Relaxed crystal structures

PdZr2Te4 (C2/m), relaxed in r2SCAN:
{"group": "I2/m", "cell": {"a": 6.958, "b": 4.039, "c": 13.362, "beta": 89.97}, "sites": [["Pd", "2a", 0, 0, 0], ["Zr", "4i", 0.0072, 0, 0.248], ["Te", "4i", 0.339, 0, 0.1172], ["Te", "4i", 0.6719, 0, 0.381]]}

PdZrTe2 (P3m1), relaxed in r2SCAN:
{"group": "P3m1", "cell": {"a": 4.337, "c": 6.53}, "sites": [["Zr", "1a", 0, 0, 0], ["Te", "1b", "1/3", "2/3", 0.2438], ["Te", "1c", "2/3", "1/3", 0.7463], ["Pd", "1c", "2/3", "1/3", 0.3165]]}

Zr4Te8F (P3m1), relaxed in r2SCAN:
{"group": "P3m1", "cell": {"a": 8.073, "c": 7.063}, "sites": [["Zr", "1c", "2/3", "1/3", 0], ["Zr", "3d", 0.1538, 0.8462, 0.0237], ["Te", "1a", 0, 0, 0.7169], ["Te", "3d", 0.4947, 0.5053, 0.7734], ["Te", "1b", "1/3", "2/3", 0.2505], ["Te", "3d", 0.817, 0.183, 0.2769], ["F", "1a", 0, 0, 0.1137]]}

NiZr3Te6 (P-31m), relaxed in r2SCAN:
{"group": "P-31m", "cell": {"a": 6.875, "c": 6.601}, "sites": [["Ni", "1a", 0, 0, 0], ["Zr", "1b", 0, 0, 0.5], ["Zr", "2d", "1/3", "2/3", 0.5], ["Te", "6k", 0.3335, 0, 0.2279]]}

RhZr4Te8 (P-3m1), relaxed in r2SCAN:
{"group": "P-3m1", "cell": {"a": 7.968, "c": 6.623}, "sites": [["Rh", "1a", 0, 0, 0], ["Zr", "1b", 0, 0, 0.5], ["Zr", "3f", 0.5, 0, 0.5], ["Te", "6i", 0.1666, 0.8334, 0.2285], ["Te", "2d", "1/3", "2/3", 0.7635]]}

PdZr4Te8 (P-3m1), relaxed in r2SCAN:
{"group": "P-3m1", "cell": {"a": 8.027, "c": 6.752}, "sites": [["Pd", "1a", 0, 0, 0], ["Zr", "1b", 0, 0, 0.5], ["Zr", "3f", 0.5, 0, 0.5], ["Te", "6i", 0.168, 0.832, 0.2374], ["Te", "2d", "1/3", "2/3", 0.7602]]}

NiZr7Te14 (P-3), relaxed in r2SCAN:
{"group": "P-3", "cell": {"a": 10.575, "c": 6.72}, "sites": [["Ni", "1a", 0, 0, 0], ["Zr", "1b", 0, 0, 0.5], ["Zr", "6g", 0.2875, 0.8582, 0.4999], ["Te", "6g", 0.1892, 0.2365, 0.2318], ["Te", "6g", 0.4763, 0.0956, 0.2379], ["Te", "2d", "1/3", "2/3", 0.2378]]}

NiZr7Te14 (P3), relaxed in r2SCAN:
{"group": "P3", "cell": {"a": 10.736, "c": 6.99}, "sites": [["Ni", "1a", 0, 0, 0.6198], ["Zr", "3d", 0.1999, 0.2494, 0.494], ["Zr", "3d", 0.4743, 0.0955, 0.5014], ["Zr", "1b", "1/3", "2/3", 0.4995], ["Te", "1a", 0, 0, 0.2556], ["Te", "3d", 0.2886, 0.8575, 0.2481], ["Te", "3d", 0.7115, 0.1446, 0.2484], ["Te", "3d", 0.8076, 0.7594, 0.7561], ["Te", "3d", 0.521, 0.9044, 0.7525], ["Te", "1c", "2/3", "1/3", 0.7502]]}

NiZr7Te14 (P3), relaxed in r2SCAN:
{"group": "P3", "cell": {"a": 10.666, "c": 6.767}, "sites": [["Ni", "1a", 0, 0, 0.8009], ["Zr", "3d", 0.1842, 0.2315, 0.5091], ["Zr", "3d", 0.479, 0.0953, 0.4928], ["Zr", "1b", "1/3", "2/3", 0.5], ["Te", "1a", 0, 0, 0.2274], ["Te", "3d", 0.2831, 0.8562, 0.2438], ["Te", "3d", 0.7156, 0.1406, 0.2417], ["Te", "3d", 0.7999, 0.7495, 0.767], ["Te", "3d", 0.5261, 0.9053, 0.757], ["Te", "1c", "2/3", "1/3", 0.7539]]}
